Computed properties of Cd3In2GaSb3S3 (Cm)

This crystal was derived from CdGaSbS (R3m; itself a constructed crystal) by replacing 66.7% of the Ga by In in an ordered pattern.

Method
The geometry is from r2SCAN (our DFT code, 500 eV cutoff) under symmetry constraints. Values from the hybrid HSE06 (VASP) and PBEsol (our DFT code) follow a separate relaxation.

Computing times, on virtual CPUs of a shared Intel Xeon server
Method | k-points | One run
r2SCAN (our DFT code) | 4×4×4 | 3.7 min on 1 CPU
PBEsol (our DFT code) | 4×4×4 | 2.4 min on 1 CPU
HSE06 (VASP) | 2×2×2 | not given
One run is the wall time to compute the 12-atom cell from scratch, at fixed geometry with those k-points, plus any analysis of its bands, orbitals and charges, which differs between methods. Semilocal runs correct the energies, forces and stresses of HSE06 (VASP) for a coarse k-mesh, and a single run's time leaves them out.

Spin-orbit coupling is left out of the properties listed below, though the crystal holds Sb. The formation energy's elemental references include the S8 molecule. The HSE06 k-mesh is coarse, which can put its gap about 0.1 eV off.

Structure
The crystal is monoclinic, Cm (No. 8), with a = 7.592 Å, b = 13.157 Å, c = 7.476 Å, β = 109.7°. Its sites are S 4b (0.372, 0.3319, 0.110), 2a (0.375, 0, 0.131); In 4b (0.490, 0.3326, 0.470); Ga 2a (0.487, 0, 0.464); Cd 2a (0, 0, 0.001), 4b (0.002, 0.3359, 0.003); Sb 4b (0.376, 0.1579, 0.606), 2a (0.852, 0, 0.603). Cd has 3 S at 2.65 to 2.68 and 1 Sb at 2.79 to 2.80 Å; In has 1 S at 2.53 and 3 Sb at 2.76 to 2.77 Å; Ga has 1 S at 2.34 and 3 Sb at 2.60 to 2.61 Å.

Properties
Band gap (eV): r2SCAN gives 0.14, HSE06 gives 0.48, PBEsol gives 0.00
Formation energy (eV/atom): r2SCAN gives −0.483, HSE06 gives −0.445, PBEsol gives −0.318
Volume per atom (Å³): r2SCAN gives 29.29, HSE06 gives 29.36, PBEsol gives 28.66
Bulk modulus (GPa): PBEsol gives 50
Harmonic-mean electron mass (m_e): HSE06 gives 0.089
Harmonic-mean hole mass (m_e): HSE06 gives 0.13

The r2SCAN gap is so narrow that the bands may be crossed or inverted.

Stability
At 0 K, r2SCAN finds no imaginary vibration at the zone centre.